Relaxed crystal structures

Ir (Fm-3m), relaxed in PBE:
{"group": "Fm-3m", "cell": {"a": 3.871}, "sites": [["Ir", "4a", 0, 0, 0]]}

CaIr2 (Fd-3m), relaxed in PBE:
{"group": "Fd-3m", "origin": 2, "cell": {"a": 7.578}, "sites": [["Ca", "8b", 0.375, 0.375, 0.375], ["Ir", "16c", 0, 0, 0]]}

ScVIr2 (I4/mmm), relaxed in PBE:
{"group": "I4/mmm", "cell": {"a": 4.562, "c": 5.96}, "sites": [["Sc", "2a", 0, 0, 0], ["V", "2b", 0, 0, 0.5], ["Ir", "4d", 0, 0.5, 0.25]]}

MgVIr2 (Fm-3m), relaxed in PBE:
{"group": "Fm-3m", "cell": {"a": 6.128}, "sites": [["Mg", "4a", 0, 0, 0], ["V", "4b", 0.5, 0.5, 0.5], ["Ir", "8c", 0.25, 0.25, 0.25]]}

Ir2TiGa (Fm-3m), relaxed in PBE:
{"group": "Fm-3m", "cell": {"a": 6.175}, "sites": [["Ga", "4a", 0, 0, 0], ["Ti", "4b", 0.5, 0.5, 0.5], ["Ir", "8c", 0.25, 0.25, 0.25]]}

Ir2VAl (Fm-3m), relaxed in PBE:
{"group": "Fm-3m", "cell": {"a": 6.088}, "sites": [["Al", "4a", 0, 0, 0], ["V", "4b", 0.5, 0.5, 0.5], ["Ir", "8c", 0.25, 0.25, 0.25]]}

Sc2VIr5B2 (P4/mbm), relaxed in PBE:
{"group": "P4/mbm", "cell": {"a": 9.325, "c": 3.133}, "sites": [["Sc", "4g", 0.3237, 0.8237, 0], ["V", "2a", 0, 0, 0], ["Ir", "8j", 0.2167, 0.0711, 0.5], ["Ir", "2c", 0, 0.5, 0.5], ["B", "4g", 0.1221, 0.6221, 0]]}

Zr2VIr5B2 (P4/mbm), relaxed in PBE:
{"group": "P4/mbm", "cell": {"a": 9.113, "c": 3.364}, "sites": [["Zr", "4g", 0.3224, 0.8224, 0], ["V", "2a", 0, 0, 0], ["Ir", "8j", 0.2136, 0.0713, 0.5], ["Ir", "2c", 0, 0.5, 0.5], ["B", "4g", 0.12, 0.62, 0]]}

Mg2TaVIr4 (R-3m), relaxed in PBE:
{"group": "R-3m", "cell": {"a": 4.411, "c": 21.564}, "sites": [["V", "3a", 0, 0, 0], ["Ta", "3b", 0, 0, 0.5], ["Mg", "6c", 0, 0, 0.252], ["Ir", "6c", 0, 0, 0.1246], ["Ir", "6c", 0, 0, 0.3748]]}

VIr2Zn (Fm-3m), relaxed in PBE:
{"group": "Fm-3m", "cell": {"a": 6.067}, "sites": [["Zn", "4a", 0, 0, 0], ["V", "4b", 0.5, 0.5, 0.5], ["Ir", "8c", 0.25, 0.25, 0.25]]}
